Relaxed structures: amorphous Al47Ca36Si17 oxide

A learned potential made each cell by melting and quenching, and DFT then relaxed it at 0 K.

A cell of the glass, with its volume free (Al20Ca15O59Si7), relaxed in r2SCAN+rVV10:
101
Lattice="10.8927 0 0 0 10.8927 0 0 0 10.8927" pbc="T T T"
O 9.518 9.057 0.151
O 1.369 9.272 0.176
Si 9.012 2.357 0.325
Al 3.018 7.408 0.398
O 4.081 8.832 0.362
O 2.808 1.831 0.457
O 4.06 6.022 0.749
Al 4.335 1.185 1.013
Si 6.349 3.344 1.14
Al 10.795 4.316 1.203
O 10.3 2.576 1.348
Ca 8.057 10.268 1.281
O 7.715 2.408 1.388
O 6.771 4.908 1.508
Al 8.205 6.038 1.637
Al 2.244 9.596 1.702
O 5.195 2.463 1.949
O 1.509 4.299 1.89
O 9.497 5.013 2.11
O 2.431 7.871 2.059
O 3.646 10.821 2.144
Ca 1.53 1.839 2.434
O 8.208 7.571 2.464
O 6.555 10.565 2.842
Ca 4.165 6.53 2.909
O 1.124 10.237 2.892
Al 4.886 10.279 3.312
Ca 8.889 3.064 3.503
O 9.194 10.034 3.536
Al 1.796 4.535 3.632
O 4.659 8.638 3.804
Al 8.839 8.246 3.922
O 2.697 3.082 4.018
O 6.856 3.814 4.048
O 6.215 6.419 4.023
O 10.803 1.486 4.131
Al 10.814 10.629 4.121
O 2.474 5.997 4.242
Ca 4.863 2.735 4.299
Ca 1.499 7.999 4.334
Al 7.601 10.634 4.257
O 0.23 4.219 4.364
O 4.985 0.466 4.679
Al 5.91 7.958 4.798
Si 6.556 5.103 4.931
O 10.086 7.525 4.874
O 7.401 8.949 4.961
O 7.911 1.163 5.123
Al 0.149 2.75 5.316
O 0.41 9.878 5.612
O 5.166 4.862 5.806
Ca 10.086 5.531 5.882
O 9.472 3.204 5.994
O 7.748 5.503 5.959
Si 4.662 0.592 6.277
O 5.427 7.688 6.426
O 4.234 2.13 6.485
O 3.508 10.36 6.528
Al 8.315 1.991 6.624
O 1.116 2.554 6.706
Ca 2.89 3.873 6.727
Ca 1.301 0.382 7.11
Al 5.085 6.129 7.088
O 5.945 0.385 7.238
Ca 10.435 8.366 7.256
O 0.919 6.122 7.41
Ca 6.749 9.233 7.407
O 7.248 3.098 7.488
Al 7.656 4.796 7.624
O 9.334 1.094 7.742
O 3.487 5.955 7.699
O 2.223 8.379 7.842
Al 3.418 9.638 8.136
O 9.247 5.329 8.18
Si 2.169 6.783 8.214
O 6.257 5.635 8.286
Ca 10.58 3.39 8.39
O 8.424 8.376 8.4
Ca 5.411 2.307 8.576
O 2.834 0.165 8.94
O 3.013 3.098 8.948
O 4.948 9.165 8.87
O 10.828 9.955 8.945
Al 10.036 0.61 9.234
O 0.555 1.632 9.466
O 10.724 7.457 9.564
Al 2.301 1.647 9.655
Al 9.869 5.9 9.727
O 2.333 6.684 9.843
O 8.895 3.42 10.07
Al 8.283 8.171 10.091
Si 0.043 8.924 10.231
O 0.192 4.85 10.447
Ca 5.917 5.752 10.435
Si 5.271 9.535 10.424
O 5.758 3.446 10.536
O 9.03 0.812 10.677
Ca 2.671 4.442 10.737
O 8.391 6.472 10.72
O 6.753 8.868 10.725
O 5.35 0.243 10.791

A cell of the glass, with its volume free (Al20Ca15O59Si7), relaxed in r2SCAN+rVV10:
101
Lattice="10.9531 0 0 0 10.9531 0 0 0 10.9531" pbc="T T T"
O 3.528 2.488 0.126
O 3.027 6.043 0.114
Al 10.153 2.385 0.314
O 9.234 3.951 0.279
O 6.057 8.603 0.449
Ca 4.218 9.893 0.369
Al 1.893 2.132 0.478
O 1.155 0.516 0.699
O 5.553 0.694 0.737
O 1.673 8.56 1.021
O 8.773 9.145 0.963
Ca 4.864 4.03 1.1
Al 5.544 6.955 1.319
Al 2.528 7.013 1.475
Si 7.281 8.812 1.495
O 1.181 3.308 1.556
O 6.909 3.262 1.637
Si 8.457 3.625 1.703
Al 1.483 10.166 1.849
O 9.381 2.265 2.039
O 7.26 7.222 1.993
O 4.073 7.698 2.013
O 1.272 5.981 2.248
O 3.079 10.759 2.351
Ca 6.511 1.11 2.579
Si 1.623 4.407 2.66
O 8.685 4.907 2.693
O 5.636 5.678 2.735
O 3.236 4.458 2.782
O 7.037 9.744 2.787
O 0.49 9.7 3.205
Al 7.394 5.987 3.351
Ca 9.217 9.671 3.413
Ca 10.448 6.091 3.746
Si 3.471 0.014 3.938
Al 4.349 5.253 3.9
O 0.717 4.119 3.973
O 5.067 0.082 4.159
O 8.497 7.325 4.234
Ca 9.536 2.484 4.375
Ca 5.094 8.566 4.388
O 2.611 1.193 4.635
O 3 9.507 4.587
O 7.194 2.52 4.677
Al 1.285 9.136 4.698
O 4.838 3.826 4.767
O 7.039 5.246 4.908
O 3.896 6.639 4.858
O 0.998 7.411 4.926
O 8.986 0.34 4.986
Si 6.392 3.809 5.263
O 9.729 4.475 5.457
Al 2.393 6.618 5.778
Si 8.291 7.824 5.796
O 0.713 10.426 5.815
Ca 6.643 0.586 5.877
Al 0.559 4.159 5.878
Al 1.573 1.027 6.01
O 6.871 8.563 6.033
O 2.128 4.912 6.068
O 9.545 8.854 6.074
O 0.465 2.386 6.186
Al 9.949 10.556 6.236
Ca 3.874 3.581 6.936
O 6.183 3.763 6.875
O 8.616 6.676 6.904
O 4.868 1.417 7.013
Al 9.126 5.02 7.008
O 2.224 7.615 7.198
O 4.231 9.774 7.356
O 2.378 0.852 7.574
O 10.845 4.844 7.613
O 10.049 0.306 7.818
Si 3.961 0.37 7.802
O 7.662 1.428 7.803
Ca 10.87 7.338 7.782
Ca 10.205 2.653 8.242
Al 6.907 2.94 8.222
Al 3.315 8.505 8.194
O 8.337 4.066 8.266
Ca 6.618 8.26 8.442
O 3.619 4.762 8.763
Al 8.594 0.432 8.885
O 4.558 7.528 8.942
O 7.92 9.868 9.248
Ca 0.881 0.125 9.319
O 4.222 0.423 9.405
O 2.369 9.252 9.486
Ca 1.544 4.828 9.626
O 8.373 7.285 9.627
O 6.001 2.912 9.698
O 0.682 6.774 9.735
Al 4.233 6.016 9.762
O 10.641 9.229 9.807
O 9.357 1.345 10.138
O 0.683 2.587 10.134
Ca 7.787 5.297 10.154
Al 8.989 8.801 10.179
Al 1.105 8.314 10.297
Al 4.974 1.668 10.391
O 5.652 5.839 10.873

A cell of the glass, with its volume free (Al20Ca15O59Si7), relaxed in r2SCAN+rVV10:
101
Lattice="10.9035 0 0 0 10.9035 0 0 0 10.9035" pbc="T T T"
O 2.344 3.731 0.052
O 5.831 8.155 0.2
Al 4.557 9.325 0.163
Ca 1.887 5.922 0.301
O 7.089 0.299 0.496
O 2.964 8.581 0.511
O 5.037 4.422 0.573
O 8.576 8.801 0.601
Al 10.327 8.87 0.877
Ca 2.915 1.604 1.139
O 7.209 6.258 1.32
Al 7.143 8.003 1.344
Si 8.02 4.892 1.49
O 4.54 10.401 1.549
O 5.194 2.052 1.559
O 0.242 2.152 1.636
O 10.862 7.448 1.735
Al 5.931 0.508 1.817
O 10.454 10.29 1.861
Al 5.401 3.68 2.106
O 7.221 3.716 2.232
O 1.042 5.15 2.209
O 9.398 5.176 2.229
Si 0.098 0.756 2.494
Al 0.98 3.462 2.638
Si 10.682 6.087 2.586
Ca 2.844 9.476 2.724
O 6.948 8.72 2.912
O 2.592 2.907 2.983
O 1.615 0.481 3.062
O 6.516 0.629 3.484
O 9.916 0.996 3.724
O 5.115 4.105 3.739
O 4.243 7.928 3.788
Ca 8.493 10.155 3.855
O 0.104 3.441 4.163
O 10.648 6.336 4.166
Al 2.562 1.743 4.333
Al 5.899 8.338 4.273
O 3.867 0.512 4.351
Ca 7.135 3.166 4.565
O 1.884 8.371 4.566
Si 5.456 0.467 4.777
Al 3.911 4.428 4.936
O 2.821 5.87 4.892
Al 10.444 2.041 5.021
Si 3.225 7.468 4.987
Al 0.38 7.615 5.112
O 10.209 8.972 5.092
O 6.51 7.123 5.261
O 5.703 9.831 5.284
O 1.132 1.364 5.556
O 3.036 3.02 5.569
O 5.89 1.656 5.761
Ca 0.69 4.802 5.82
O 9.191 2.531 6.142
O 8.37 10.34 6.15
O 7.437 4.641 6.347
O 4.807 4.964 6.351
Al 6.263 5.948 6.465
O 3.648 7.973 6.464
Si 9.465 9.235 6.529
Ca 1.819 10.083 6.473
O 0.8 6.872 6.617
Al 1.762 2.152 7.108
O 8.948 7.821 7.147
Al 8.285 3.538 7.343
Ca 4.879 2.811 7.442
O 3.141 1.091 7.505
Ca 5.341 9.178 7.533
Ca 3.012 5.879 7.649
O 10.582 9.759 7.598
O 1.575 3.811 7.685
Ca 8.901 0.828 7.808
O 6.268 6.987 7.983
O 0.409 1.364 8.123
O 7.291 2.473 8.323
O 9.433 4.262 8.444
Al 7.781 7.76 8.431
Ca 10.844 7.316 8.562
O 2.034 9.898 8.645
O 7.485 9.411 8.949
O 4.422 4.742 8.978
Al 3.216 0.513 9.192
Al 0.409 10.78 9.246
O 2.101 7.07 9.296
O 8.52 6.581 9.513
O 4.438 10.119 9.509
Ca 0.602 3.02 9.732
O 4.283 2.023 9.771
Si 9.261 5.156 9.778
O 9.58 0.17 9.889
Al 2.076 8.684 9.912
Ca 5.873 6.057 10.142
O 1.769 0.77 10.297
Al 3.917 3.706 10.252
O 10.749 5.394 10.297
O 0.337 9.003 10.29
Ca 6.611 2.337 10.444
Al 8.148 10.186 10.412
O 8.268 4.327 10.835

A cell of the glass, with its volume free (Al18Ca15O56Si7), relaxed in r2SCAN+rVV10:
96
Lattice="10.7026 0 0 0 10.7026 0 0 0 10.7026" pbc="T T T"
O 4.695 2.156 0.336
Ca 9.568 3.138 0.485
Al 3.027 1.585 0.772
O 6.313 10.171 0.849
O 3.715 10.556 0.754
Al 8.106 10.323 0.939
O 3.596 5.468 1.009
O 7.111 6.748 1.013
Si 6.045 2.566 1.057
Ca 1.323 5.864 1.096
Si 8.589 7.365 1.095
Al 0.385 10.696 1.302
O 9.454 0.657 1.59
O 1.498 1.265 1.829
O 5.688 4.052 1.757
O 8.594 8.849 1.806
O 9.654 6.468 1.932
Si 4.063 4.353 2.042
O 3.189 2.965 2.083
O 6.449 1.689 2.365
O 0.777 4.105 2.58
O 0.731 9.484 2.621
Ca 5.044 9.752 2.706
O 8.623 3.584 2.775
O 2.531 7.447 2.815
Ca 7.192 5.484 2.95
Al 1.686 2.599 3.124
O 5.331 7.562 3.5
Si 1.895 8.766 3.512
Al 7.495 2.471 3.567
O 3.954 4.957 3.557
Al 10.13 3.851 3.718
Ca 9.776 7.973 3.652
Al 3.861 6.696 3.762
Ca 10.121 0.405 3.911
O 3.076 9.733 4.123
O 0.234 2.345 4.267
O 7.91 7.076 4.337
O 6.532 9.874 4.354
O 8.268 1.268 4.464
O 2.7 2.287 4.642
Al 6.578 8.147 4.629
O 6.512 3.301 4.734
O 1.157 8.384 4.923
Ca 4.893 1.506 5.192
O 9.776 4.652 5.205
O 9.091 9.441 5.325
O 3.536 6.616 5.477
Al 7.7 0.032 5.566
Ca 2.908 4.301 5.754
Al 2.281 9.624 5.849
O 0.851 0.077 5.938
Al 1.952 1.507 6.072
Ca 8.892 6.303 6.203
O 6.511 5.511 6.313
Al 6.293 3.773 6.415
O 6.197 8.09 6.375
O 3.27 0.343 6.497
O 6.372 0.53 6.622
O 4.641 3.247 6.675
Al 10.075 10.043 6.685
Ca 9.685 2.845 6.82
O 8.988 0.666 6.903
Si 3.232 6.955 7.015
O 2.853 8.534 7.182
O 1.482 2.717 7.257
Si 6.146 6.738 7.275
O 2.173 5.828 7.452
Ca 4.997 9.783 7.503
O 7.453 3.291 7.713
O 4.624 6.738 7.896
O 10.465 9.031 8.002
O 10.084 5.997 8.078
O 7.31 6.813 8.395
Ca 7.625 1.042 8.594
Ca 4.278 2.631 8.83
Al 0.999 5.838 8.795
Al 1.034 2.736 9.05
O 10.057 2.286 9.124
O 5.353 0.474 9.214
Al 8.794 6.273 9.2
Al 7.155 3.928 9.373
O 5.543 4.469 9.386
Ca 2.313 9.014 9.572
Al 9.881 9.206 9.613
O 1.032 4.368 9.769
O 4.666 8.766 9.839
O 2.325 1.878 9.878
O 1.521 7.067 9.898
O 8.479 10.178 9.94
O 8.475 4.822 10.049
O 9.24 7.609 10.268
Ca 5.203 6.446 10.372
O 0.516 9.836 10.547
Si 5.057 10.214 10.486
O 7.249 2.581 10.639

A cell of the glass, with its volume free (Al20Ca15O59Si7), relaxed in r2SCAN+rVV10:
101
Lattice="10.9111 0 0 0 10.9111 0 0 0 10.9111" pbc="T T T"
Si 8.98 7.628 0.014
O 4.143 8.366 0.092
Ca 6.081 7.016 0.218
O 4.046 0.249 0.389
O 9.644 2.572 0.371
O 1.666 7.153 0.379
O 9.92 6.447 0.543
O 6.978 1.604 0.628
O 2.917 2.809 0.872
Ca 2.261 9.598 0.908
O 7.467 5.183 1.033
O 8.942 10.779 0.968
Al 3.873 4.281 1.082
Al 7.404 9.839 1.053
Al 0.577 6.073 1.217
O 8.077 8.165 1.277
Ca 0.701 2.267 1.385
Al 8.602 1.802 1.499
O 5.391 3.679 1.826
O 0.665 4.431 1.847
Si 6.866 4.264 2.2
O 6.164 10.142 2.162
Ca 5.19 1.456 2.326
O 3.583 5.36 2.432
O 7.752 2.99 2.694
O 1.726 0.359 2.806
O 0.34 6.672 2.908
O 2.831 8.94 2.943
O 9.685 1.581 2.969
Ca 8.684 6.577 2.953
Al 0.3 4.981 3.492
O 6.552 5.279 3.453
Ca 2.537 6.909 3.604
Al 4.776 4.925 3.685
Si 2.718 10.343 3.725
Al 5.752 9.994 3.836
O 4.225 10.909 3.941
O 9.57 4.587 3.962
Al 9.144 2.856 4.153
Ca 0.018 0.429 4.367
O 4.605 3.317 4.364
O 6.84 0.3 4.485
O 6.137 8.503 4.61
O 1.542 4.783 4.691
O 4.341 6.171 4.816
O 9.035 7.284 4.927
O 10.72 2.485 5.247
O 2.034 10.195 5.218
O 7.975 2.772 5.527
Al 5.486 7.231 5.639
Al 1.254 3.364 5.731
Ca 7.921 9.494 5.721
Al 6.817 1.451 5.79
O 10.273 9.581 5.846
O 2.663 2.299 5.901
Si 4.167 2.981 5.893
Ca 8.506 5.201 6.04
Al 10.101 7.775 6.161
O 5.192 1.801 6.395
Al 1.034 9.469 6.463
Ca 2.762 5.999 6.627
O 6.746 6.425 6.639
O 0.945 7.687 6.584
O 4.189 7.946 6.58
O 4.204 4.228 6.918
O 7.584 0.502 7.043
Ca 3.583 0.314 7.248
O 1.216 4.34 7.221
O 9.307 7.164 7.597
Ca 8.933 2.103 7.782
O 7.211 8.986 7.764
O 1.28 10.464 7.834
O 9.558 4.25 7.916
Al 7.433 7.304 8.106
Al 4.355 8.011 8.282
Si 0.182 3.956 8.401
O 0.183 2.305 8.569
Al 7.295 10.497 8.599
Ca 5.349 4.646 8.744
O 4.304 9.694 8.711
O 2.864 7.087 8.789
O 5.681 6.983 8.904
Ca 0.456 7.056 8.928
Al 1.089 0.863 8.958
O 2.712 1.407 9.121
O 8.938 0.102 9.228
O 6.061 0.716 9.232
O 7.323 3.145 9.237
O 0.43 4.887 9.695
O 8.047 6.94 9.816
Si 6.435 2.066 10.057
O 4.977 2.811 10.18
Ca 8.989 4.457 10.345
Al 4.922 9.94 10.323
O 9.947 8.848 10.384
O 6.668 9.533 10.412
O 0.435 0.158 10.517
Al 3.593 1.787 10.529
Al 3.205 6.919 10.506
Si 9.801 10.52 10.485
O 4.169 5.466 10.72

A cell of the glass, with its volume free (Al20Ca15O59Si7), relaxed in r2SCAN+rVV10:
101
Lattice="10.9055 0 0 0 10.9055 0 0 0 10.9055" pbc="T T T"
O 0.22 6.958 0.492
Al 1.071 3.225 0.577
O 10.213 3.819 0.6
Ca 8.998 8.071 0.598
O 0.559 1.451 0.814
O 2.927 2.616 0.866
Al 6.756 5.757 0.944
O 7.557 4.158 0.965
O 2.732 7.051 1.08
O 5.052 5.506 1.257
O 5.172 8.433 1.261
O 1.641 4.771 1.413
Si 1.268 6.369 1.56
Si 9.057 3.911 1.703
O 4.956 1.282 1.775
Al 4.347 7.029 1.84
O 1.452 9.704 1.865
Al 1.031 0.416 2.189
O 7.327 6.781 2.229
Si 3.56 2.031 2.272
O 8.722 2.55 2.554
O 8.767 8.815 2.721
Ca 5.734 10.198 2.692
Ca 6.294 3.117 2.799
O 9.298 5.047 2.819
O 2.471 1.067 3.01
O 1.098 6.696 3.133
O 10.464 0.392 3.192
O 4.036 3.135 3.348
Si 7.772 7.723 3.436
Ca 2.746 4.92 3.556
O 4.042 7.05 3.584
O 7.67 0.083 3.725
Al 9.878 1.995 3.744
Ca 2.203 8.68 3.653
Al 9.265 10.133 3.759
O 0.338 2.945 4.059
O 6.523 8.427 4.213
O 4.16 9.731 4.339
Al 8.49 5.227 4.37
O 6.922 4.537 4.518
O 8.605 6.983 4.608
O 6.381 2.076 4.804
Al 4.832 8.145 4.794
Si 7.522 0.968 5.085
Ca 0.142 6.486 5.214
O 9.036 1.587 5.272
Ca 3.473 0.864 5.429
O 9.607 9.645 5.358
O 1.74 4.796 5.464
Al 0.877 3.288 5.672
O 9.552 4.837 5.678
O 1.776 8.112 5.815
Al 6.416 3.553 5.913
O 6.98 0.065 6.324
O 1.6 1.786 6.367
O 4.738 7.524 6.409
Ca 7.866 8.745 6.429
O 5.15 4.538 6.747
Ca 10.543 0.378 6.766
Ca 3.042 5.819 6.934
O 5.059 2.146 6.969
O 7.668 3.192 7.134
Al 9.214 4.035 7.164
O 10.862 3.385 7.305
Si 1.379 8.149 7.38
O 4.31 10.637 7.357
Al 5.792 0.642 7.482
O 7.19 6.815 7.574
O 0.943 6.62 7.731
O 0.208 9.233 7.65
Si 4.566 3.46 7.85
O 2.955 3.497 7.911
Al 5.475 6.959 7.92
Al 1.344 2.641 8.247
O 8.606 10.045 8.333
O 2.532 8.567 8.462
Al 4.023 9.426 8.53
O 8.934 4.851 8.731
O 4.31 6.001 8.8
O 0.627 1.138 8.88
Al 8.148 6.42 8.939
O 5.489 8.479 8.905
Al 9.952 9.12 8.915
O 6.392 0.854 9.106
O 9.487 7.498 9.247
O 5.154 3.332 9.376
Ca 7.544 3.07 9.532
Ca 0.037 5.523 9.547
Al 7.808 10.878 9.675
O 1.35 3.658 9.793
O 8.887 1.275 10.161
O 4.068 10.044 10.227
Al 10.577 0.781 10.303
Ca 4.448 1.341 10.416
O 7.309 6.569 10.45
O 10.505 9.876 10.406
Ca 3.567 4.778 10.454
Al 5.597 9.049 10.594
Ca 1.814 8.907 10.813
O 7.183 9.762 10.887
